Relaxed structures from a DFT study of gaseous MoCp2Cl; name: chlorobis(cyclopentadienyl)molybdenum

They can include metastable forms and fragments. An ion may have rearranged or come apart. Learned potentials proposed many of the starting structures.

The neutral form of MoCp2Cl (10 C, 1 Cl, 10 H and 1 Mo atoms, doublet), relaxed in ωB97X-D3(BJ):
22
pbc="F F F"
Mo -0.295 0.25 0.196
C 1.019 2.136 0.472
C 0.315 2.263 -0.767
C 0.71 1.212 -1.624
C 1.664 0.424 -0.896
C 1.861 1.003 0.403
H 0.87 2.767 1.346
H -0.452 3.006 -0.98
H 0.382 1.052 -2.649
H 2.204 -0.433 -1.29
H 2.55 0.66 1.172
C -0.014 -1.81 1.163
C 0.105 -1.914 -0.264
C -1.156 -1.587 -0.867
C -2.04 -1.271 0.189
C -1.341 -1.408 1.43
H 0.756 -2.034 1.899
H 0.99 -2.25 -0.799
H -1.398 -1.616 -1.928
H -3.062 -0.912 0.081
H -1.751 -1.169 2.41
Cl -1.919 1.631 1.303

The cation of MoCp2Cl (10 C, 1 Cl, 10 H and 1 Mo atoms, charge +1, singlet), relaxed in ωB97X-D3(BJ):
22
pbc="F F F"
Mo 0.235 -0.445 0.102
C 1.929 0.507 1.396
C 0.768 1.325 1.434
C 0.554 1.795 0.099
C 1.534 1.212 -0.765
C 2.394 0.438 0.06
H 2.349 -0.04 2.241
H 0.209 1.611 2.324
H -0.189 2.53 -0.197
H 1.659 1.4 -1.831
H 3.23 -0.17 -0.289
C -1.232 -0.456 -1.639
C -1.263 -1.77 -1.099
C -1.726 -1.703 0.239
C -1.993 -0.345 0.563
C -1.727 0.418 -0.619
H -0.969 -0.184 -2.66
H -0.913 -2.672 -1.602
H -1.789 -2.544 0.929
H -2.403 0.026 1.501
H -1.933 1.477 -0.744
Cl 1.277 -2.413 0.557

The anion of MoCp2Cl (10 C, 1 Cl, 10 H and 1 Mo atoms, charge -1, singlet), relaxed in ωB97X-D3(BJ):
22
pbc="F F F"
Mo -0.125 0.097 0.361
C 1.75 1.428 0.431
C 0.613 2.26 0.644
C -0.265 2.233 -0.477
C 0.328 1.323 -1.42
C 1.563 0.83 -0.863
H 2.602 1.303 1.095
H 0.399 2.777 1.578
H -1.177 2.812 -0.608
H -0.062 1.099 -2.412
H 2.27 0.167 -1.361
C 0.143 -2.139 0.832
C 0.354 -1.854 -0.561
C -0.88 -1.361 -1.118
C -1.871 -1.334 -0.078
C -1.213 -1.794 1.1
H 0.859 -2.568 1.531
H 1.276 -2.042 -1.111
H -1.055 -1.11 -2.164
H -2.918 -1.056 -0.175
H -1.661 -1.795 2.091
Cl -0.931 0.724 2.687
